Relaxed crystal structures

Sc2SbSe (Pmmn), relaxed in r2SCAN+rVV10:
{"group": "Pmmn", "origin": 2, "cell": {"a": 3.995, "b": 6.647, "c": 6.96}, "sites": [["Sc", "4e", 0.25, 0.0022, 0.2377], ["Sb", "2a", 0.25, 0.25, 0.5826], ["Se", "2b", 0.25, 0.75, 0.9196]]}

TiNi2Cu (Pmmn), relaxed in r2SCAN+rVV10:
{"group": "Pmmn", "origin": 2, "cell": {"a": 4.175, "b": 5.122, "c": 4.369}, "sites": [["Ti", "2a", 0.25, 0.25, 0.1693], ["Ni", "4e", 0.25, 0.0012, 0.6734], ["Cu", "2b", 0.25, 0.75, 0.1916]]}

TaPt3 (Pmmn), relaxed in r2SCAN+rVV10:
{"group": "Pmmn", "origin": 2, "cell": {"a": 4.568, "b": 5.546, "c": 4.875}, "sites": [["Ta", "2a", 0.25, 0.25, 0.1601], ["Pt", "2b", 0.25, 0.75, 0.1587], ["Pt", "4e", 0.25, -0.0001, 0.6659]]}

ZrAu3 (Pmmn), relaxed in r2SCAN+rVV10:
{"group": "Pmmn", "origin": 2, "cell": {"a": 4.819, "b": 6.09, "c": 4.907}, "sites": [["Zr", "2a", 0.25, 0.25, 0.1613], ["Au", "2b", 0.25, 0.75, 0.1609], ["Au", "4e", 0.25, 0.5033, 0.6647]]}

YbAu3 (Pmmn), relaxed in r2SCAN+rVV10:
{"group": "Pmmn", "origin": 2, "cell": {"a": 4.942, "b": 5.994, "c": 5.181}, "sites": [["Yb", "2a", 0.25, 0.25, 0.1585], ["Au", "2b", 0.25, 0.75, 0.1759], ["Au", "4e", 0.25, -0.0033, 0.6647]]}

YbAu3 (Pmmn), relaxed in PBEsol:
{"group": "Pmmn", "origin": 2, "cell": {"a": 4.951, "b": 5.848, "c": 5.214}, "sites": [["Yb", "2a", 0.25, 0.25, 0.1551], ["Au", "2b", 0.25, 0.75, 0.1753], ["Au", "4e", 0.25, -0.0027, 0.6624]]}

ZrAu3 (Pmmn), relaxed in PBEsol:
{"group": "Pmmn", "origin": 2, "cell": {"a": 4.798, "b": 6.056, "c": 4.894}, "sites": [["Zr", "2a", 0.25, 0.25, 0.1619], ["Au", "2b", 0.25, 0.75, 0.1617], ["Au", "4e", 0.25, 0.5032, 0.6655]]}

HfAu3 (Pmmn), relaxed in r2SCAN+rVV10:
{"group": "Pmmn", "origin": 2, "cell": {"a": 4.802, "b": 6.02, "c": 4.9}, "sites": [["Hf", "2a", 0.25, 0.25, 0.1606], ["Au", "2b", 0.25, 0.75, 0.1568], ["Au", "4e", 0.25, 0.5022, 0.6635]]}

NbNi3 (Pmmn), relaxed in r2SCAN+rVV10:
{"group": "Pmmn", "origin": 2, "cell": {"a": 4.202, "b": 5.048, "c": 4.499}, "sites": [["Nb", "2a", 0.25, 0.25, 0.1507], ["Ni", "2b", 0.25, 0.75, 0.1836], ["Ni", "4e", 0.25, 0.001, 0.6582]]}

MoNi3 (Pmmn), relaxed in r2SCAN+rVV10:
{"group": "Pmmn", "origin": 2, "cell": {"a": 4.185, "b": 4.959, "c": 4.409}, "sites": [["Mo", "2a", 0.25, 0.25, 0.1544], ["Ni", "2b", 0.25, 0.75, 0.1672], ["Ni", "4e", 0.25, -0.0014, 0.6594]]}

TaNi3 (Pmmn), relaxed in r2SCAN+rVV10:
{"group": "Pmmn", "origin": 2, "cell": {"a": 4.192, "b": 5.044, "c": 4.492}, "sites": [["Ta", "2a", 0.25, 0.25, 0.1507], ["Ni", "2b", 0.25, 0.75, 0.182], ["Ni", "4e", 0.25, 0.0007, 0.6581]]}

HfNi3 (Pmmn), relaxed in r2SCAN+rVV10:
{"group": "Pmmn", "origin": 2, "cell": {"a": 4.126, "b": 5.181, "c": 4.702}, "sites": [["Hf", "2a", 0.25, 0.25, 0.1438], ["Ni", "2b", 0.25, 0.75, 0.2112], ["Ni", "4e", 0.25, 0.0085, 0.6516]]}
